Relaxed structures from a DFT study of these cases:
- a 2-atom W cluster on bare GaN(10-10)
- a single W adatom on bare GaN(10-10)
- a 3-atom W cluster on bare GaN(10-10)
- a 4-atom W cluster on bare GaN(10-10)
- a 5-atom W cluster on bare GaN(10-10)
- a 6-atom W cluster on bare GaN(10-10)

They can include metastable forms and reference structures, such as a clean host or a free molecule. Learned potentials proposed many of the starting structures, and made any amorphous part.

A slab (Ga48N48W6, net moment 2 μB), relaxed in r2SCAN+rVV10 with the first 48 atoms held:
102
Lattice="10.8451 0 0 -4.9375 9.0948 0 0 0 27.6" pbc="T T F"
N 8.517 0.959 2
N 0.464 2.475 2
N 3.256 3.991 2
N 6.048 5.507 2
N -2.005 7.022 2
N 0.787 8.538 2
Ga 1.319 0.9 2.248
Ga 4.111 2.416 2.248
Ga 6.903 3.932 2.248
Ga -1.15 5.448 2.248
Ga 1.642 6.964 2.248
Ga 4.434 8.479 2.248
Ga 6.825 0.746 2.797
Ga -1.228 2.262 2.797
Ga 1.564 3.778 2.797
Ga 4.356 5.293 2.797
Ga -3.697 6.809 2.797
Ga -0.904 8.325 2.797
N 3.105 0.939 2.882
N 5.898 2.455 2.882
N -2.156 3.97 2.882
N 0.637 5.486 2.882
N 3.429 7.002 2.882
N -4.624 8.518 2.882
N 7.118 0.207 4.729
N -0.935 1.723 4.729
N 1.857 3.238 4.729
N 4.649 4.754 4.729
N -3.404 6.27 4.729
N -0.612 7.786 4.729
Ga -0.011 0.02 4.779
Ga 2.781 1.536 4.779
Ga 5.573 3.052 4.779
Ga -2.48 4.567 4.779
Ga 0.312 6.083 4.779
Ga 3.105 7.599 4.779
N 1.699 0.199 5.649
Ga 8.215 1.514 5.622
N 4.491 1.715 5.649
Ga 0.162 3.03 5.622
N 7.284 3.231 5.649
Ga 2.955 4.546 5.622
N -0.77 4.747 5.649
Ga 5.747 6.062 5.622
N 2.023 6.263 5.649
Ga -2.306 7.578 5.622
N 4.815 7.778 5.649
Ga 0.486 9.093 5.622
Ga 1.378 0.762 7.48
N 8.513 0.965 7.503
Ga 4.196 2.291 7.478
N 0.464 2.48 7.477
Ga 6.975 3.795 7.502
N 3.255 3.994 7.466
Ga -1.088 5.315 7.484
N 6.053 5.517 7.487
Ga 1.719 6.843 7.485
N -1.999 7.03 7.482
Ga 4.5 8.339 7.506
N 0.774 8.539 7.49
N 3.104 0.948 8.323
Ga 6.793 0.749 8.401
Ga -1.219 2.297 8.396
N 5.881 2.47 8.408
Ga 1.549 3.816 8.38
N -2.164 3.997 8.402
Ga 4.33 5.314 8.366
N 0.62 5.52 8.352
Ga -3.678 6.839 8.401
N 3.399 7.026 8.424
Ga -0.92 8.334 8.438
N -4.636 8.54 8.398
Ga 2.796 1.531 10.107
N 1.893 3.238 10.175
N 4.675 4.731 10.21
Ga 0.317 6.098 10.169
N 7.095 0.172 10.291
N -0.904 1.712 10.275
Ga 5.626 3.042 10.28
Ga 8.331 4.516 10.271
N -3.358 6.264 10.267
Ga 3.128 7.571 10.322
N -0.636 7.779 10.294
Ga 5.84 9.051 10.257
Ga 8.153 1.624 10.901
Ga 5.703 6.173 10.877
N 1.67 0.281 11.043
N -0.735 4.719 11.041
N 4.45 1.728 11.108
N 1.976 6.235 11.132
N 7.29 3.214 11.158
Ga 3.042 4.431 11.226
N 4.815 7.746 11.155
Ga 0.32 2.882 11.286
Ga 0.464 9.042 11.325
Ga -2.219 7.412 11.5
W 1.817 0.636 12.898
W 3.74 1.932 12.943
W -0.519 4.891 12.934
W 1.603 5.831 13.034
W 1.24 3.083 13.807
W 3.336 4.229 13.82

A slab (Ga48N48W6), relaxed in r2SCAN+rVV10 with the first 48 atoms held:
102
Lattice="10.8451 0 0 -4.9375 9.0948 0 0 0 27.6" pbc="T T F"
N 8.517 0.959 2
N 0.464 2.475 2
N 3.256 3.991 2
N 6.048 5.507 2
N -2.005 7.022 2
N 0.787 8.538 2
Ga 1.319 0.9 2.248
Ga 4.111 2.416 2.248
Ga 6.903 3.932 2.248
Ga -1.15 5.448 2.248
Ga 1.642 6.964 2.248
Ga 4.434 8.479 2.248
Ga 6.825 0.746 2.797
Ga -1.228 2.262 2.797
Ga 1.564 3.778 2.797
Ga 4.356 5.293 2.797
Ga -3.697 6.809 2.797
Ga -0.904 8.325 2.797
N 3.105 0.939 2.882
N 5.898 2.455 2.882
N -2.156 3.97 2.882
N 0.637 5.486 2.882
N 3.429 7.002 2.882
N -4.624 8.518 2.882
N 7.118 0.207 4.729
N -0.935 1.723 4.729
N 1.857 3.238 4.729
N 4.649 4.754 4.729
N -3.404 6.27 4.729
N -0.612 7.786 4.729
Ga -0.011 0.02 4.779
Ga 2.781 1.536 4.779
Ga 5.573 3.052 4.779
Ga -2.48 4.567 4.779
Ga 0.312 6.083 4.779
Ga 3.105 7.599 4.779
N 1.699 0.199 5.649
Ga 8.215 1.514 5.622
N 4.491 1.715 5.649
Ga 0.162 3.03 5.622
N 7.284 3.231 5.649
Ga 2.955 4.546 5.622
N -0.77 4.747 5.649
Ga 5.747 6.062 5.622
N 2.023 6.263 5.649
Ga -2.306 7.578 5.622
N 4.815 7.778 5.649
Ga 0.486 9.093 5.622
N 8.539 0.965 7.439
N 0.767 8.519 7.435
Ga 1.398 0.757 7.522
Ga 4.176 2.289 7.505
N 0.486 2.486 7.483
Ga 6.976 3.808 7.505
N 3.264 3.998 7.482
Ga -1.076 5.304 7.522
N 6.042 5.505 7.482
Ga 1.719 6.817 7.5
N -2.027 7.01 7.483
Ga 4.518 8.335 7.498
Ga 6.788 0.802 8.232
Ga -1.235 2.297 8.333
Ga -0.93 8.347 8.337
N 3.104 0.976 8.437
N 5.871 2.506 8.425
Ga 1.591 3.803 8.403
N 8.659 3.993 8.443
Ga 4.364 5.286 8.428
N 0.643 5.504 8.428
Ga 7.116 6.799 8.411
N 3.437 6.993 8.397
N 6.202 8.521 8.429
N 7.128 0.154 9.95
N -0.879 1.694 10.172
Ga 3.143 7.563 10.216
N -0.624 7.726 10.171
Ga 5.585 3.054 10.328
N 1.913 3.247 10.298
N 4.651 4.77 10.293
Ga 0.299 6.014 10.312
N 7.402 6.233 10.31
Ga -4.885 9.084 10.314
Ga 2.805 1.505 10.358
Ga 8.371 4.534 10.37
Ga 8.21 1.404 10.878
Ga 0.112 3.145 10.88
Ga -2.37 7.684 10.905
Ga 0.564 9.022 10.928
N 1.723 0.186 11.164
N 4.54 1.671 11.246
N -0.769 4.715 11.165
N 7.316 3.136 11.255
Ga 2.978 4.584 11.342
N 1.985 6.337 11.275
N 4.762 7.884 11.314
Ga 5.695 6.091 11.365
W 1.759 7.683 12.817
W 3.768 8.897 12.89
W 5.29 1.229 13.119
W 7.397 2.222 13.145
W 0.31 8.407 14.671
W 7.268 0.397 14.92

A slab (Ga48N48W6, net moment 2 μB), relaxed in PBEsol with the first 48 atoms held:
102
Lattice="10.8451 0 0 -4.9375 9.0948 0 0 0 27.6" pbc="T T F"
N 8.517 0.959 2
N 0.464 2.475 2
N 3.256 3.991 2
N 6.048 5.507 2
N -2.005 7.022 2
N 0.787 8.538 2
Ga 1.319 0.9 2.248
Ga 4.111 2.416 2.248
Ga 6.903 3.932 2.248
Ga -1.15 5.448 2.248
Ga 1.642 6.964 2.248
Ga 4.434 8.479 2.248
Ga 6.825 0.746 2.797
Ga -1.228 2.262 2.797
Ga 1.564 3.778 2.797
Ga 4.356 5.293 2.797
Ga -3.697 6.809 2.797
Ga -0.904 8.325 2.797
N 3.105 0.939 2.882
N 5.898 2.455 2.882
N -2.156 3.97 2.882
N 0.637 5.486 2.882
N 3.429 7.002 2.882
N -4.624 8.518 2.882
N 7.118 0.207 4.729
N -0.935 1.723 4.729
N 1.857 3.238 4.729
N 4.649 4.754 4.729
N -3.404 6.27 4.729
N -0.612 7.786 4.729
Ga -0.011 0.02 4.779
Ga 2.781 1.536 4.779
Ga 5.573 3.052 4.779
Ga -2.48 4.567 4.779
Ga 0.312 6.083 4.779
Ga 3.105 7.599 4.779
N 1.699 0.199 5.649
Ga 8.215 1.514 5.622
N 4.491 1.715 5.649
Ga 0.162 3.03 5.622
N 7.284 3.231 5.649
Ga 2.955 4.546 5.622
N -0.77 4.747 5.649
Ga 5.747 6.062 5.622
N 2.023 6.263 5.649
Ga -2.306 7.578 5.622
N 4.815 7.778 5.649
Ga 0.486 9.093 5.622
Ga 1.371 0.758 7.474
N 8.509 0.965 7.513
Ga 4.202 2.293 7.473
N 0.461 2.481 7.48
Ga 6.983 3.795 7.51
N 3.255 3.997 7.47
Ga -1.088 5.319 7.494
N 6.055 5.517 7.491
Ga 1.714 6.842 7.495
N -1.997 7.033 7.489
Ga 4.492 8.336 7.511
N 0.776 8.54 7.493
N 3.106 0.937 8.29
Ga 6.792 0.739 8.428
Ga -1.222 2.299 8.407
N 5.886 2.468 8.408
Ga 1.541 3.829 8.375
N -2.159 4.003 8.426
Ga 4.331 5.32 8.371
N 0.614 5.529 8.381
Ga -3.674 6.834 8.411
N 3.392 7.027 8.443
N 6.205 8.534 8.399
Ga -0.907 8.328 8.456
Ga 2.775 1.554 10.046
N 1.88 3.257 10.169
N 4.684 4.741 10.214
Ga 0.319 6.079 10.226
Ga 5.809 9.053 10.25
N 7.077 0.163 10.329
N -0.908 1.721 10.292
Ga 5.638 3.056 10.269
Ga 8.357 4.508 10.313
N -3.342 6.26 10.292
N -0.609 7.782 10.32
Ga 3.116 7.564 10.352
Ga 8.142 1.62 10.915
Ga 5.71 6.181 10.888
N 1.656 0.313 10.986
N 4.388 1.784 11.046
N -0.736 4.723 11.146
N 7.283 3.214 11.181
Ga 3.066 4.393 11.231
N 1.984 6.218 11.202
N 4.813 7.749 11.177
Ga 0.338 2.877 11.306
Ga -2.202 7.448 11.465
Ga 0.461 9.034 11.465
W 1.869 0.56 12.821
W 3.841 1.795 12.886
W -0.392 4.777 13.055
W 1.698 5.73 13.096
W 1.335 3.016 13.821
W 3.45 4.111 13.816

A slab (Ga48N48W6, net moment 2 μB), relaxed in rev-vdW-DF2 with the first 48 atoms held:
102
Lattice="10.8451 0 0 -4.9375 9.0948 0 0 0 27.6" pbc="T T F"
N 8.517 0.959 2
N 0.464 2.475 2
N 3.256 3.991 2
N 6.048 5.507 2
N -2.005 7.022 2
N 0.787 8.538 2
Ga 1.319 0.9 2.248
Ga 4.111 2.416 2.248
Ga 6.903 3.932 2.248
Ga -1.15 5.448 2.248
Ga 1.642 6.964 2.248
Ga 4.434 8.479 2.248
Ga 6.825 0.746 2.797
Ga -1.228 2.262 2.797
Ga 1.564 3.778 2.797
Ga 4.356 5.293 2.797
Ga -3.697 6.809 2.797
Ga -0.904 8.325 2.797
N 3.105 0.939 2.882
N 5.898 2.455 2.882
N -2.156 3.97 2.882
N 0.637 5.486 2.882
N 3.429 7.002 2.882
N -4.624 8.518 2.882
N 7.118 0.207 4.729
N -0.935 1.723 4.729
N 1.857 3.238 4.729
N 4.649 4.754 4.729
N -3.404 6.27 4.729
N -0.612 7.786 4.729
Ga -0.011 0.02 4.779
Ga 2.781 1.536 4.779
Ga 5.573 3.052 4.779
Ga -2.48 4.567 4.779
Ga 0.312 6.083 4.779
Ga 3.105 7.599 4.779
N 1.699 0.199 5.649
Ga 8.215 1.514 5.622
N 4.491 1.715 5.649
Ga 0.162 3.03 5.622
N 7.284 3.231 5.649
Ga 2.955 4.546 5.622
N -0.77 4.747 5.649
Ga 5.747 6.062 5.622
N 2.023 6.263 5.649
Ga -2.306 7.578 5.622
N 4.815 7.778 5.649
Ga 0.486 9.093 5.622
Ga 1.374 0.754 7.492
N 8.51 0.966 7.526
Ga 4.204 2.289 7.491
N 0.462 2.481 7.495
Ga 6.983 3.791 7.528
N 3.255 3.996 7.484
Ga -1.087 5.314 7.511
N 6.055 5.517 7.505
Ga 1.718 6.839 7.512
N -1.997 7.034 7.503
Ga 4.495 8.334 7.529
N 0.775 8.54 7.508
N 3.106 0.938 8.331
Ga -1.219 2.293 8.44
N 5.885 2.467 8.448
Ga 1.547 3.821 8.412
Ga 4.335 5.314 8.405
N 0.616 5.525 8.41
Ga -3.672 6.829 8.445
N 6.207 8.535 8.439
Ga 6.796 0.735 8.461
N -2.16 4.001 8.46
N 3.395 7.026 8.478
Ga -0.904 8.322 8.494
Ga 2.782 1.542 10.101
N 1.883 3.256 10.223
N -0.904 1.724 10.34
Ga 5.635 3.047 10.325
N 4.682 4.74 10.26
Ga 0.319 6.078 10.261
N -3.343 6.261 10.335
Ga 5.819 9.05 10.304
N 7.079 0.166 10.372
Ga 8.355 4.505 10.359
Ga 3.12 7.564 10.401
N -0.613 7.784 10.371
Ga 8.149 1.614 11.001
Ga 5.713 6.172 10.972
N 1.659 0.317 11.079
N 4.385 1.781 11.135
N -0.738 4.73 11.208
N 7.28 3.218 11.258
Ga 3.065 4.401 11.301
N 1.978 6.222 11.261
N 4.813 7.754 11.254
Ga 0.34 2.877 11.379
Ga -2.197 7.422 11.555
Ga 0.479 9.013 11.55
W 1.861 0.563 12.924
W 3.843 1.8 12.985
W -0.417 4.806 13.127
W 1.682 5.768 13.173
W 1.325 3.034 13.917
W 3.449 4.136 13.907

A slab (Ga48N48W6), relaxed in PBEsol with the first 48 atoms held:
102
Lattice="10.8451 0 0 -4.9375 9.0948 0 0 0 27.6" pbc="T T F"
N 8.517 0.959 2
N 0.464 2.475 2
N 3.256 3.991 2
N 6.048 5.507 2
N -2.005 7.022 2
N 0.787 8.538 2
Ga 1.319 0.9 2.248
Ga 4.111 2.416 2.248
Ga 6.903 3.932 2.248
Ga -1.15 5.448 2.248
Ga 1.642 6.964 2.248
Ga 4.434 8.479 2.248
Ga 6.825 0.746 2.797
Ga -1.228 2.262 2.797
Ga 1.564 3.778 2.797
Ga 4.356 5.293 2.797
Ga -3.697 6.809 2.797
Ga -0.904 8.325 2.797
N 3.105 0.939 2.882
N 5.898 2.455 2.882
N -2.156 3.97 2.882
N 0.637 5.486 2.882
N 3.429 7.002 2.882
N -4.624 8.518 2.882
N 7.118 0.207 4.729
N -0.935 1.723 4.729
N 1.857 3.238 4.729
N 4.649 4.754 4.729
N -3.404 6.27 4.729
N -0.612 7.786 4.729
Ga -0.011 0.02 4.779
Ga 2.781 1.536 4.779
Ga 5.573 3.052 4.779
Ga -2.48 4.567 4.779
Ga 0.312 6.083 4.779
Ga 3.105 7.599 4.779
N 1.699 0.199 5.649
Ga 8.215 1.514 5.622
N 4.491 1.715 5.649
Ga 0.162 3.03 5.622
N 7.284 3.231 5.649
Ga 2.955 4.546 5.622
N -0.77 4.747 5.649
Ga 5.747 6.062 5.622
N 2.023 6.263 5.649
Ga -2.306 7.578 5.622
N 4.815 7.778 5.649
Ga 0.486 9.093 5.622
N 8.539 0.964 7.442
N 0.767 8.518 7.438
Ga 1.398 0.755 7.527
Ga 4.176 2.288 7.508
N 0.485 2.485 7.487
Ga 6.977 3.808 7.508
N 3.262 3.998 7.486
Ga -1.074 5.304 7.527
N 6.043 5.507 7.485
Ga 1.721 6.817 7.507
N -2.026 7.01 7.486
Ga 4.516 8.334 7.505
Ga 6.787 0.802 8.235
Ga -1.236 2.295 8.341
Ga -0.929 8.347 8.345
N 3.104 0.976 8.446
N 5.871 2.506 8.434
Ga 1.589 3.801 8.409
Ga 4.365 5.287 8.426
N 0.644 5.506 8.442
Ga 7.12 6.801 8.418
N 3.435 6.994 8.42
N 6.201 8.52 8.442
N 8.658 3.993 8.453
N 7.122 0.157 9.959
N -0.88 1.692 10.182
Ga 3.137 7.568 10.249
N -0.622 7.726 10.182
Ga 5.593 3.043 10.342
N 1.914 3.244 10.311
N 4.658 4.763 10.295
Ga 0.297 6.013 10.331
N 7.404 6.231 10.324
Ga -4.884 9.085 10.331
Ga 2.805 1.5 10.367
Ga 8.372 4.529 10.382
Ga 8.209 1.4 10.893
Ga 0.106 3.147 10.887
Ga -2.369 7.688 10.918
Ga 0.564 9.023 10.948
N 1.721 0.189 11.187
N -0.772 4.717 11.189
N 4.529 1.681 11.274
N 7.317 3.14 11.287
Ga 2.982 4.585 11.32
Ga 5.692 6.094 11.347
N 1.987 6.323 11.319
N 4.767 7.882 11.357
W 1.75 7.687 12.832
W 3.752 8.897 12.896
W 5.281 1.224 13.129
W 7.38 2.198 13.153
W 0.288 8.409 14.675
W 7.246 0.4 14.938

A slab (Ga48N48W6), relaxed in rev-vdW-DF2 with the first 48 atoms held:
102
Lattice="10.8451 0 0 -4.9375 9.0948 0 0 0 27.6" pbc="T T F"
N 8.517 0.959 2
N 0.464 2.475 2
N 3.256 3.991 2
N 6.048 5.507 2
N -2.005 7.022 2
N 0.787 8.538 2
Ga 1.319 0.9 2.248
Ga 4.111 2.416 2.248
Ga 6.903 3.932 2.248
Ga -1.15 5.448 2.248
Ga 1.642 6.964 2.248
Ga 4.434 8.479 2.248
Ga 6.825 0.746 2.797
Ga -1.228 2.262 2.797
Ga 1.564 3.778 2.797
Ga 4.356 5.293 2.797
Ga -3.697 6.809 2.797
Ga -0.904 8.325 2.797
N 3.105 0.939 2.882
N 5.898 2.455 2.882
N -2.156 3.97 2.882
N 0.637 5.486 2.882
N 3.429 7.002 2.882
N -4.624 8.518 2.882
N 7.118 0.207 4.729
N -0.935 1.723 4.729
N 1.857 3.238 4.729
N 4.649 4.754 4.729
N -3.404 6.27 4.729
N -0.612 7.786 4.729
Ga -0.011 0.02 4.779
Ga 2.781 1.536 4.779
Ga 5.573 3.052 4.779
Ga -2.48 4.567 4.779
Ga 0.312 6.083 4.779
Ga 3.105 7.599 4.779
N 1.699 0.199 5.649
Ga 8.215 1.514 5.622
N 4.491 1.715 5.649
Ga 0.162 3.03 5.622
N 7.284 3.231 5.649
Ga 2.955 4.546 5.622
N -0.77 4.747 5.649
Ga 5.747 6.062 5.622
N 2.023 6.263 5.649
Ga -2.306 7.578 5.622
N 4.815 7.778 5.649
Ga 0.486 9.093 5.622
Ga 1.399 0.753 7.545
N 8.538 0.965 7.458
Ga 4.177 2.285 7.527
N 0.485 2.487 7.502
Ga 6.978 3.805 7.527
N 3.262 4 7.501
Ga -1.073 5.302 7.545
N 6.042 5.509 7.502
Ga 1.721 6.813 7.523
N -2.027 7.012 7.502
Ga 4.519 8.332 7.521
N 0.767 8.52 7.454
Ga 6.791 0.796 8.276
Ga -1.233 2.293 8.375
Ga 1.591 3.798 8.446
N 3.435 6.995 8.448
Ga -0.928 8.343 8.38
N 3.103 0.976 8.483
N 5.871 2.505 8.468
N 8.658 3.995 8.489
Ga 4.366 5.282 8.465
N 0.642 5.507 8.478
Ga 7.121 6.797 8.454
N 6.201 8.521 8.478
N 7.125 0.156 10.013
N -0.882 1.694 10.228
N -0.622 7.728 10.23
N 4.654 4.769 10.348
Ga 3.143 7.557 10.288
Ga 2.804 1.5 10.419
Ga 5.59 3.047 10.386
N 1.914 3.248 10.36
Ga 8.373 4.53 10.434
Ga 0.301 6.009 10.38
N 7.4 6.233 10.372
Ga -4.883 9.08 10.381
Ga 8.213 1.397 10.967
Ga 0.111 3.139 10.975
Ga -2.366 7.681 11.005
Ga 0.567 9.018 11.018
N 1.718 0.193 11.265
N 4.531 1.684 11.34
N -0.774 4.721 11.266
N 7.312 3.144 11.354
Ga 2.987 4.574 11.424
Ga 5.696 6.083 11.448
N 1.985 6.336 11.384
N 4.758 7.889 11.424
W 1.751 7.682 12.925
W 3.765 8.901 12.995
W 5.269 1.234 13.214
W 7.378 2.22 13.239
W 0.273 8.406 14.777
W 7.24 0.41 15.045
